Relaxed structures from a DFT study of an O vacancy near the interface of amorphous Al2O3 on amorphous In3GaZn2O8

They can include metastable forms and reference structures, such as a clean host or a free molecule. Learned potentials proposed many of the starting structures, and made any amorphous part.

A reaction's end (Al52Ga10H2In30O157Zn20, charge +2), relaxed in r2SCAN:
271
Lattice="11 0 0 0 11 0 0 0 26.1985" pbc="T T T"
O 0.367 10.193 0.202
In 8.328 3.573 0.348
O 7.536 9.48 0.336
In 2.538 3.824 0.534
O 5.606 7.162 0.659
Zn 6.81 0.219 0.804
Zn 3.572 0.463 0.764
Ga 5.761 5.274 1.046
O 5.995 3.227 1.139
O 9.224 5.286 1.091
In 3.527 7.516 1.109
O 1.377 7.866 1.169
In 9.412 9.218 1.161
In 0.101 6.167 1.271
O 3.868 5.244 1.446
Zn 0.008 2.544 1.534
O 3.329 9.765 1.712
O 9.156 2.325 1.792
Zn 1.397 9.858 1.907
O 3.37 2.088 1.994
O 1.063 4.077 2.123
O 5.824 0.143 2.517
O 0.843 0.943 2.513
O 9.445 7.638 2.608
O 8.963 10.579 2.722
In 5.45 2.198 2.788
O 6.543 5.559 2.779
Zn 8.498 5.816 2.84
O 4.112 7.366 3.181
Zn 4.075 5.038 3.387
Ga 2.312 1.645 3.467
O 0.782 6.654 3.474
In 4.366 9.616 3.518
Ga 10.456 0.214 3.562
Zn 8.901 2.669 3.654
O 0.479 9.6 3.724
O 9.496 4.469 4.011
Ga 10.542 7.938 4.05
O 7.193 1.925 4.055
In 0.721 4.637 4.101
O 6.17 9 4.249
In 7.357 10.705 4.248
O 4.789 3.487 4.297
Zn 2.49 7.192 4.315
O 3.098 0.209 4.412
In 6.143 6.962 4.357
O 1.718 2.8 4.749
O 2.736 5.337 4.798
O 10.162 1.408 4.905
O 8.066 6.711 5.185
O 3.107 8.695 5.332
Zn 1.647 9.951 5.318
O 8.741 9.995 5.736
In 6.04 2.495 5.756
O 6.052 0.342 5.931
O 10.664 7.87 5.853
In 8.995 4.976 6.011
Zn 4.032 0.286 6.169
Zn 0.383 2.631 6.222
O 0.185 4.74 6.155
O 5.191 6.523 6.189
H 7.871 1.265 6.312
H 8.307 1.87 6.276
In 3.009 3.932 6.259
O 4.138 2.182 6.593
O 7.322 3.844 6.678
In 8.714 8.112 6.794
In 9.84 0.324 6.926
O 0.817 10.55 6.928
Zn 0.367 6.453 7.07
In 4.039 7.981 7.148
Zn 5.967 5.222 7.367
O 9.918 2.417 7.514
O 4.263 10.066 7.64
O 1.778 2.867 7.672
O 9.401 6.2 7.701
O 1.835 7.54 7.804
O 7.02 8.563 7.932
O 4.149 4.557 8.049
In 6.434 10.647 7.966
Ga 0.908 9.185 8.16
O 8.398 0.328 8.466
O 5.995 1.721 8.682
In 3.814 2.463 8.675
In 7.878 2.717 8.717
O 10.159 8.862 8.67
O 6.772 4.81 9.095
In 0.255 2.95 9.193
O 4.405 7.808 9.239
Zn 8.601 5.524 9.354
Zn 2.24 7.341 9.812
O 1.812 9.438 9.765
In 3.929 9.931 9.826
O 3.264 0.911 9.901
O 10.886 1.002 9.911
O 9.37 3.783 9.852
In 6.54 8.076 9.932
In 4.817 5.119 10.092
O 6.051 10.157 10.121
Ga 10.139 7.961 10.313
In 9.139 0.058 10.409
O 1.804 3.617 10.397
O 8.463 7.158 10.432
Zn 1.501 0.273 10.549
O 0.48 6.77 10.601
O 4.556 3.124 10.65
Zn 5.886 1.568 10.78
O 7.869 1.662 10.866
O 3.173 6.197 11.075
O 5.967 6.447 11.227
O 9.856 9.433 11.504
Ga 2.969 2.659 11.594
In 1.387 5.206 11.857
In 9.02 2.984 11.98
O 3.684 9.469 11.965
O 1.984 1.198 12.205
Zn 7.794 6.415 12.192
In 4.448 7.423 12.319
O 10.77 3.913 12.431
O 5.247 1.214 12.609
O 7.834 4.567 12.637
O 6.207 8.576 12.656
Zn 5.454 10.334 12.761
O 2.862 3.978 12.865
O 9.932 1.281 13.164
Ga 9.891 8.924 13.306
Ga 0.751 1.384 13.53
O 8.648 7.559 13.52
In 2.41 9.436 13.619
O 0.59 8.33 13.7
O 0.875 5.606 14.014
O 3.346 7.508 14.002
Ga 5.848 2.001 14.144
Al 10.897 4.183 14.157
O 7.682 2.386 14.348
O 5.622 3.845 14.262
Al 7.44 4.207 14.316
Zn 3.79 4.432 14.393
O 1.263 10.926 14.534
In 7.078 8.528 14.576
O 6.308 10.486 14.637
O 0.838 2.801 14.701
O 9.381 9.912 14.809
Al 0.713 7.052 14.928
O 9.376 4.475 15.015
In 9.101 1.054 15.179
O 7.218 5.692 15.368
O 3.024 9.387 15.691
O 10.168 7.236 15.837
Al 3.594 7.637 15.849
O 5.209 1.576 15.892
O 4.004 5.764 15.895
Al 8.92 5.961 15.94
O 5.577 7.691 15.932
O 2.955 3.517 16.248
O 1.875 6.884 16.209
Al 1.772 10.517 16.235
Al 6.098 0.071 16.27
Al 9.733 8.942 16.299
Al 5.715 5.865 16.406
Al 1.166 2.622 16.469
O 8.041 8.47 16.609
O 10.322 2.054 16.677
Al 2.325 5.189 16.674
O 7.78 0.409 16.77
O 2.001 1.131 16.859
Al 4.502 2.872 16.924
O 0.248 9.713 16.926
O 0.593 4.304 17.007
O 5.688 4.189 17.232
Al 9.732 3.583 17.4
O 5.461 9.862 17.384
O 8.849 5.169 17.525
Al 6.501 8.293 17.482
O 7.995 2.892 17.829
O 3.817 7.77 17.845
O 6.577 6.429 17.969
Al 7.226 4.468 18.115
O 2.555 10.264 18.216
Al 7.88 1.231 18.332
Al 4.055 9.421 18.343
O 4.162 2.023 18.418
O 2.501 5.314 18.424
Al 2.498 1.136 18.688
Al 0.797 9.629 18.662
O 1.384 2.582 18.79
Al 2.671 6.976 18.923
Al 1.079 4.381 19.082
O 6.438 0.623 19.184
O 10.151 3.513 19.206
O 1.288 8.01 19.157
O 6.799 8.586 19.24
O 10.119 9.115 19.287
O 9.288 0.901 19.368
Al 10.847 1.869 19.533
O 0.013 5.758 19.506
O 0.751 0.222 19.555
Al 7.185 6.856 19.679
Al 5.022 1.57 19.934
O 7.463 4.765 19.875
Al 10.634 7.463 19.921
Al 9.393 5.066 19.995
O 8.891 6.839 20.038
O 4.506 9.403 20.143
Al 6.356 10.031 20.295
Al 9.448 10.377 20.276
O 3.315 0.907 20.397
O 3.416 6.82 20.514
O 5.852 2.883 20.928
O 1.856 4.319 20.859
O 5.908 6.445 20.865
O 7.943 10.237 21.099
O 0.413 1.932 21.274
Al 6.088 4.695 21.287
Al 4.795 7.813 21.273
Al 0.925 0.219 21.436
O 5.527 0.404 21.415
Al 3.76 10.515 21.493
Al 2.929 5.529 21.598
O 0.116 7.478 21.639
O 2.048 9.861 21.573
O 9.728 4.722 21.723
O 10.386 10.444 21.754
O 6.138 8.811 21.982
Al 1.383 3.119 22.055
Al 6.412 1.754 22.239
O 4.347 4.626 22.197
Al 1.68 8.184 22.394
Al 0.123 5.808 22.531
O 3.615 8.305 22.582
O 8.104 2.191 22.699
Al 7.552 9.534 22.664
O 7.13 4.824 22.809
O 1.903 6.35 22.763
Al 8.688 3.921 22.904
O 2.766 2.432 22.979
O 0.667 4.1 23.265
O 3.933 10.923 23.336
Al 10.459 10.043 23.45
O 0.974 0.453 23.476
Al 4.123 3.442 23.495
O 8.989 8.913 23.508
O 7.023 0.009 23.654
O 5.564 2.405 23.678
Al 2.615 0.91 23.89
O 0.729 8.832 23.889
O 10.153 6.014 24.002
O 5.017 6.452 24.127
Al 8.323 1.25 24.236
Al 6.563 5.761 24.226
Al 4.134 7.911 24.203
Al 5.365 10.78 24.366
Al 9.312 7.429 24.493
O 9.778 0.335 24.587
O 9.255 3.598 24.57
O 5.38 9.086 24.849
Al 10.961 4.169 24.85
O 7.595 7.102 24.851
Al 0.462 0.776 25.338
O 4.014 3.443 25.284
O 2.828 8.099 25.36
O 2.298 0.845 25.588
Al 5.698 2.64 25.578
O 6.585 4.603 25.571
Al 1.039 8.517 25.641
O 7.446 1.804 25.674
O 5.172 0.785 25.837
O 0.337 2.529 25.786
Al 6.563 8.195 25.832
O 1.062 5.12 25.887
O 10.247 7.87 25.939

A reaction's end (Al52Ga10H2In30O157Zn20, charge +2), relaxed in r2SCAN:
271
Lattice="11 0 0 0 11 0 0 0 26.1985" pbc="T T T"
O 0.366 10.2 0.204
In 8.34 3.537 0.319
O 7.544 9.51 0.286
In 2.566 3.862 0.548
O 5.638 7.165 0.654
Zn 6.824 0.238 0.824
Zn 3.564 0.494 0.766
O 9.253 5.273 0.936
Ga 5.763 5.271 1.036
In 3.554 7.546 1.099
In 9.43 9.273 1.089
O 5.996 3.242 1.174
In 0.104 6.196 1.243
O 1.399 7.869 1.162
Zn 0.034 2.555 1.531
O 3.893 5.277 1.463
O 3.299 9.795 1.696
O 9.181 2.353 1.796
O 3.344 2.154 1.955
Zn 1.368 9.82 1.95
O 1.062 4.114 2.099
O 9.417 7.621 2.428
O 5.825 0.21 2.496
O 0.845 0.944 2.53
Zn 8.5 5.8 2.633
O 8.914 10.616 2.663
In 5.391 2.236 2.849
O 6.559 5.612 2.805
O 4.084 7.416 3.171
Ga 2.328 1.634 3.448
Zn 4.186 5.178 3.43
Ga 10.405 0.239 3.53
O 0.666 6.696 3.499
In 4.332 9.665 3.505
Zn 8.91 2.744 3.649
O 0.318 9.575 3.681
O 9.536 4.563 3.899
O 7.211 1.968 4.048
Ga 10.271 7.886 4.046
In 0.792 4.671 4.064
Zn 2.42 7.25 4.221
O 6.171 9.062 4.163
In 7.345 10.764 4.222
O 3.379 0.394 4.323
O 4.806 3.564 4.375
In 6.325 7.066 4.354
O 1.753 2.816 4.738
O 10.104 1.493 4.836
O 2.758 5.407 4.796
O 8.42 7.094 4.989
O 2.952 8.794 5.28
Zn 1.184 9.534 5.486
O 8.799 10.066 5.678
In 6.255 2.516 5.823
In 9.143 5.251 5.834
O 10.817 8.023 5.842
O 6.125 0.318 5.962
Zn 4.087 0.337 6.119
In 3.171 3.875 6.119
O 7.186 4.515 6.108
O 0.236 4.835 6.117
O 5.198 6.785 6.107
Zn 0.489 2.719 6.242
O 4.335 2.227 6.647
In 9.729 0.538 6.8
In 8.852 8.295 6.882
H 7.684 2.293 6.968
O 0.688 10.639 6.986
H 7.328 4.387 7.113
Zn 0.466 6.53 7.052
In 3.907 8.118 7.08
Zn 5.768 5.541 7.392
O 10.06 2.485 7.504
O 9.485 6.323 7.641
O 1.91 2.919 7.669
O 4.229 10.142 7.653
O 1.772 7.717 7.86
O 7.065 8.582 7.893
O 4.135 4.657 8.04
In 6.427 10.658 7.986
Ga 0.834 9.376 8.297
O 8.416 0.347 8.47
O 7.026 4.635 8.617
In 3.865 2.443 8.681
In 7.894 2.557 8.845
O 10.096 8.946 8.786
O 5.925 1.609 8.91
O 4.374 7.753 9.137
In 0.32 2.945 9.191
Zn 8.713 5.451 9.238
In 6.498 7.981 9.827
In 3.944 9.952 9.847
O 3.254 0.928 9.937
O 9.407 3.733 9.888
Zn 2.107 7.451 9.853
O 1.797 9.5 9.872
O 10.909 1.033 10.002
In 4.457 5.216 10.056
O 6.057 10.021 10.134
In 9.184 0.003 10.394
O 1.792 3.73 10.417
O 8.399 7.05 10.378
Ga 10.033 7.925 10.359
O 4.516 3.214 10.646
O 0.385 6.756 10.61
Zn 1.532 0.338 10.655
Zn 5.857 1.603 10.873
O 7.904 1.606 10.922
O 3.031 6.348 11.13
O 5.882 6.335 11.082
Ga 2.943 2.763 11.611
O 9.793 9.383 11.55
In 1.303 5.267 11.924
In 9.057 2.955 12.011
O 3.749 9.451 11.99
Zn 7.754 6.391 12.171
O 2.034 1.292 12.269
In 4.478 7.384 12.337
O 10.784 3.888 12.508
O 5.301 1.153 12.642
O 7.861 4.555 12.667
O 6.265 8.428 12.668
Zn 5.537 10.248 12.752
O 2.893 4.107 12.854
O 9.975 1.266 13.22
Ga 9.907 8.88 13.347
O 8.687 7.487 13.531
Ga 0.788 1.384 13.59
In 2.453 9.398 13.636
O 0.618 8.305 13.72
O 3.381 7.475 14.021
O 0.85 5.602 14.064
Ga 5.876 1.979 14.163
Al 10.911 4.156 14.238
O 5.638 3.818 14.279
Al 7.457 4.184 14.342
O 7.707 2.363 14.362
Zn 3.81 4.425 14.421
O 1.306 10.894 14.535
In 7.114 8.444 14.602
O 6.33 10.4 14.633
O 0.888 2.794 14.756
O 9.394 9.873 14.838
Al 0.723 7.049 14.975
O 9.388 4.427 15.106
In 9.129 1.027 15.204
O 7.234 5.672 15.39
O 3.058 9.36 15.703
O 5.235 1.532 15.896
O 4.022 5.742 15.92
O 10.183 7.221 15.878
Al 3.622 7.612 15.871
Al 8.929 5.952 15.986
O 5.595 7.658 15.952
O 1.902 6.872 16.234
Al 1.804 10.489 16.245
Al 6.119 0.019 16.258
O 2.985 3.497 16.27
Al 9.745 8.925 16.34
Al 5.728 5.835 16.433
Al 1.2 2.603 16.533
O 8.057 8.421 16.635
O 10.35 2.027 16.706
Al 2.343 5.169 16.69
O 7.796 0.374 16.77
O 2.04 1.1 16.858
Al 4.526 2.833 16.933
O 0.274 9.694 16.93
O 0.61 4.306 17
O 5.706 4.155 17.243
Al 9.742 3.575 17.379
O 5.481 9.832 17.39
Al 6.509 8.262 17.502
O 8.858 5.162 17.57
O 8.011 2.87 17.815
O 3.84 7.747 17.859
O 6.58 6.401 17.991
Al 7.236 4.437 18.137
O 2.575 10.234 18.218
Al 7.889 1.21 18.33
O 4.178 1.99 18.424
O 2.516 5.296 18.438
Al 4.076 9.399 18.354
Al 2.514 1.105 18.694
O 1.399 2.57 18.743
Al 0.818 9.612 18.668
Al 2.684 6.959 18.933
Al 1.087 4.37 19.088
O 6.452 0.604 19.186
O 10.173 3.501 19.191
O 1.302 7.994 19.165
O 6.81 8.564 19.252
O 10.131 9.103 19.277
O 9.301 0.881 19.358
O 0.775 0.216 19.536
Al 10.857 1.853 19.507
O 0.027 5.749 19.503
Al 7.196 6.835 19.695
Al 5.032 1.547 19.944
O 7.474 4.738 19.89
Al 10.643 7.45 19.924
Al 9.406 5.052 19.979
O 8.902 6.824 20.038
O 4.52 9.385 20.146
Al 6.367 10.012 20.304
Al 9.454 10.362 20.272
O 3.319 0.888 20.404
O 3.431 6.804 20.519
O 5.853 2.862 20.934
O 1.867 4.301 20.855
O 5.92 6.425 20.875
O 7.954 10.227 21.1
O 0.432 1.926 21.246
Al 6.093 4.673 21.297
Al 4.81 7.795 21.279
Al 0.942 0.215 21.428
O 5.532 0.383 21.413
Al 3.768 10.49 21.501
Al 2.938 5.513 21.6
O 0.117 7.467 21.643
O 2.052 9.845 21.557
O 9.744 4.706 21.705
O 10.401 10.437 21.738
O 6.154 8.798 21.982
Al 1.389 3.105 22.056
Al 6.416 1.73 22.248
O 4.356 4.615 22.201
Al 1.688 8.175 22.389
Al 0.13 5.791 22.527
O 3.625 8.306 22.575
O 8.109 2.181 22.672
Al 7.56 9.534 22.671
O 7.142 4.813 22.81
O 1.909 6.341 22.756
Al 8.698 3.908 22.882
O 2.777 2.427 22.977
O 0.674 4.089 23.262
O 3.941 10.915 23.336
Al 10.471 10.041 23.438
O 0.98 0.458 23.451
Al 4.133 3.434 23.5
O 9.004 8.908 23.499
O 7.027 0.021 23.643
O 5.57 2.396 23.683
Al 2.62 0.903 23.882
O 0.754 8.842 23.876
O 10.143 5.983 23.99
O 5.033 6.455 24.117
Al 8.342 1.272 24.227
Al 6.576 5.755 24.225
Al 4.151 7.915 24.195
Al 5.373 10.79 24.375
O 9.265 3.541 24.537
Al 9.326 7.415 24.478
O 9.787 0.332 24.575
Al 10.962 4.162 24.85
O 7.607 7.1 24.84
O 5.393 9.089 24.839
Al 0.465 0.78 25.333
O 4.026 3.455 25.286
O 2.845 8.104 25.35
O 2.293 0.836 25.574
Al 5.695 2.641 25.594
O 6.589 4.591 25.567
Al 1.06 8.526 25.631
O 7.445 1.796 25.67
O 5.166 0.797 25.838
O 0.328 2.525 25.784
Al 6.583 8.203 25.818
O 1.077 5.122 25.869
O 10.281 7.877 25.898

A reaction's end (Al52Ga10H2In30O157Zn20, charge +2), relaxed in r2SCAN:
271
Lattice="11 0 0 0 11 0 0 0 26.1985" pbc="T T T"
O 0.366 10.188 0.206
In 8.337 3.553 0.338
O 7.543 9.485 0.316
In 2.556 3.816 0.55
O 5.621 7.157 0.663
Zn 6.822 0.225 0.793
Zn 3.567 0.466 0.754
Ga 5.761 5.265 1.047
O 9.236 5.271 1.056
In 3.539 7.524 1.101
O 5.99 3.222 1.151
In 0.117 6.142 1.242
O 1.381 7.851 1.166
In 9.414 9.23 1.15
Zn 0.02 2.52 1.539
O 3.873 5.253 1.453
O 3.324 9.762 1.684
O 9.163 2.321 1.794
Zn 1.397 9.85 1.921
O 3.347 2.114 1.959
O 1.045 4.084 2.111
O 5.846 0.141 2.49
O 0.853 0.926 2.531
O 9.36 7.629 2.576
O 8.962 10.584 2.727
In 5.415 2.177 2.794
O 6.535 5.563 2.798
Zn 8.492 5.777 2.788
O 4.112 7.39 3.176
Zn 4.107 5.062 3.396
Ga 2.334 1.626 3.471
O 0.729 6.644 3.458
In 4.351 9.639 3.505
Ga 10.461 0.204 3.579
Zn 8.887 2.661 3.652
O 0.427 9.559 3.698
O 9.475 4.469 4.005
Ga 10.447 7.896 4.009
O 7.174 1.928 4.054
In 0.714 4.629 4.089
In 7.352 10.715 4.248
O 3.303 0.305 4.329
O 4.772 3.489 4.309
Zn 2.474 7.188 4.255
O 6.147 9.024 4.271
In 6.193 6.996 4.358
O 1.715 2.798 4.74
O 2.727 5.346 4.78
O 10.157 1.415 4.909
O 8.146 6.784 5.183
O 3.029 8.698 5.332
Zn 1.287 9.476 5.504
O 8.771 10.002 5.733
In 6.027 2.486 5.761
O 10.768 7.958 5.82
O 6.067 0.344 5.952
In 8.991 4.994 6.005
Zn 3.986 0.261 6.143
O 0.173 4.777 6.141
Zn 0.386 2.649 6.219
In 3.03 3.916 6.218
O 5.213 6.555 6.175
H 7.867 1.288 6.31
H 8.3 1.896 6.273
O 4.132 2.166 6.607
O 7.311 3.867 6.655
In 8.74 8.155 6.826
In 9.829 0.368 6.931
O 0.788 10.561 6.998
Zn 0.384 6.474 7.075
In 4.025 8 7.129
Zn 5.961 5.234 7.353
O 9.912 2.458 7.511
O 4.245 10.073 7.638
O 1.772 2.901 7.666
O 9.42 6.243 7.687
O 1.8 7.599 7.837
O 7.026 8.584 7.94
O 4.149 4.571 8.031
In 6.418 10.666 7.971
Ga 0.883 9.246 8.283
O 8.389 0.354 8.467
O 5.992 1.742 8.697
In 3.802 2.477 8.674
In 7.871 2.74 8.723
O 10.128 8.881 8.72
O 6.778 4.829 9.081
In 0.252 2.968 9.192
O 4.393 7.811 9.224
Zn 8.608 5.543 9.341
Zn 2.239 7.344 9.822
In 3.925 9.94 9.832
O 3.26 0.92 9.897
O 10.89 1.009 9.899
O 9.37 3.805 9.854
In 6.532 8.082 9.926
O 1.806 9.454 9.858
In 4.809 5.137 10.073
O 6.044 10.162 10.123
In 9.139 0.066 10.406
O 1.796 3.633 10.403
O 8.451 7.157 10.44
Ga 10.12 7.962 10.355
Zn 1.505 0.316 10.581
O 4.549 3.145 10.647
O 0.472 6.778 10.615
Zn 5.885 1.589 10.783
O 7.874 1.674 10.869
O 3.169 6.205 11.078
O 5.959 6.452 11.218
O 9.841 9.446 11.524
Ga 2.97 2.692 11.602
In 1.378 5.222 11.871
In 9.02 2.993 11.99
O 3.701 9.477 11.977
O 2 1.23 12.225
Zn 7.782 6.425 12.201
In 4.45 7.424 12.325
O 10.77 3.916 12.444
O 5.259 1.219 12.607
O 7.836 4.578 12.647
O 6.215 8.571 12.661
Zn 5.464 10.335 12.761
O 2.863 4.005 12.873
O 9.94 1.287 13.172
Ga 9.891 8.934 13.323
Ga 0.757 1.395 13.544
O 8.653 7.561 13.529
In 2.414 9.435 13.62
O 0.59 8.335 13.707
O 0.867 5.615 14.022
O 3.345 7.505 14.004
Ga 5.853 2.005 14.146
Al 10.896 4.187 14.172
O 7.687 2.391 14.348
O 5.625 3.848 14.266
Al 7.441 4.212 14.324
Zn 3.795 4.441 14.402
O 1.266 10.927 14.533
In 7.08 8.529 14.583
O 6.309 10.487 14.638
O 0.842 2.809 14.715
O 9.381 9.918 14.823
Al 0.71 7.06 14.937
O 9.376 4.476 15.032
In 9.104 1.059 15.186
O 7.219 5.696 15.375
O 3.028 9.389 15.69
O 10.168 7.242 15.848
O 5.212 1.579 15.893
O 4.005 5.768 15.901
Al 3.596 7.639 15.852
O 5.577 7.694 15.935
Al 8.919 5.968 15.951
O 1.877 6.889 16.214
Al 1.776 10.518 16.235
Al 6.099 0.073 16.271
O 2.957 3.521 16.254
Al 9.732 8.947 16.312
Al 5.715 5.868 16.413
Al 1.171 2.626 16.485
O 8.04 8.47 16.616
O 10.325 2.055 16.685
Al 2.324 5.192 16.677
O 7.78 0.412 16.771
O 2.009 1.13 16.855
Al 4.503 2.873 16.926
O 0.252 9.716 16.926
O 0.592 4.312 17.007
O 5.688 4.19 17.235
Al 9.732 3.589 17.398
O 5.462 9.864 17.385
O 8.849 5.175 17.535
Al 6.499 8.295 17.486
O 7.996 2.895 17.827
O 3.819 7.772 17.847
O 6.575 6.431 17.974
Al 7.226 4.469 18.119
O 2.557 10.264 18.214
Al 7.88 1.234 18.333
Al 4.057 9.423 18.345
O 4.163 2.023 18.418
O 2.501 5.316 18.426
Al 2.5 1.134 18.686
Al 0.8 9.63 18.662
O 1.383 2.583 18.774
Al 2.672 6.977 18.924
Al 1.078 4.384 19.082
O 6.439 0.625 19.184
O 10.154 3.515 19.204
O 1.289 8.012 19.159
O 6.798 8.588 19.243
O 10.119 9.115 19.28
O 9.288 0.901 19.366
Al 10.847 1.869 19.526
O 0.015 5.761 19.506
O 0.753 0.223 19.55
Al 7.185 6.858 19.683
Al 5.022 1.571 19.934
O 7.464 4.766 19.878
Al 10.634 7.465 19.922
Al 9.394 5.068 19.992
O 8.892 6.842 20.039
O 4.506 9.404 20.143
Al 6.355 10.033 20.297
Al 9.446 10.376 20.271
O 3.314 0.909 20.395
O 3.418 6.819 20.513
O 5.851 2.884 20.926
O 1.861 4.314 20.853
O 5.91 6.446 20.868
O 7.944 10.236 21.098
O 0.416 1.931 21.266
Al 6.088 4.695 21.289
Al 4.794 7.812 21.273
Al 0.925 0.217 21.435
O 5.526 0.405 21.412
Al 3.76 10.516 21.491
Al 2.93 5.527 21.596
O 0.115 7.478 21.641
O 2.049 9.858 21.569
O 9.728 4.722 21.718
O 10.386 10.439 21.747
Al 1.387 3.114 22.049
O 6.136 8.813 21.982
Al 6.411 1.754 22.237
O 4.348 4.626 22.196
Al 1.682 8.181 22.393
Al 0.121 5.804 22.533
O 3.614 8.298 22.582
O 8.105 2.187 22.689
Al 7.552 9.532 22.663
O 7.131 4.821 22.811
O 1.901 6.345 22.759
Al 8.689 3.918 22.897
O 2.77 2.431 22.976
O 0.664 4.091 23.258
O 3.934 10.92 23.332
Al 10.457 10.033 23.442
O 0.974 0.452 23.464
Al 4.126 3.443 23.495
O 8.989 8.905 23.503
O 7.023 0.007 23.651
O 5.567 2.407 23.676
Al 2.615 0.908 23.883
O 0.732 8.832 23.889
O 10.151 6.008 24.001
O 5.02 6.445 24.134
Al 8.326 1.248 24.228
Al 6.566 5.754 24.231
Al 4.136 7.904 24.201
Al 5.365 10.776 24.365
Al 9.313 7.423 24.493
O 9.777 0.324 24.578
O 9.259 3.581 24.559
Al 10.97 4.138 24.847
O 7.597 7.096 24.85
O 5.38 9.082 24.849
Al 0.459 0.764 25.331
O 4.02 3.446 25.283
O 2.828 8.093 25.355
O 2.292 0.839 25.578
Al 5.697 2.639 25.58
O 6.591 4.593 25.575
Al 1.041 8.515 25.642
O 7.447 1.797 25.669
O 5.169 0.787 25.828
O 0.32 2.508 25.787
Al 6.569 8.193 25.83
O 1.08 5.092 25.869
O 10.251 7.866 25.938
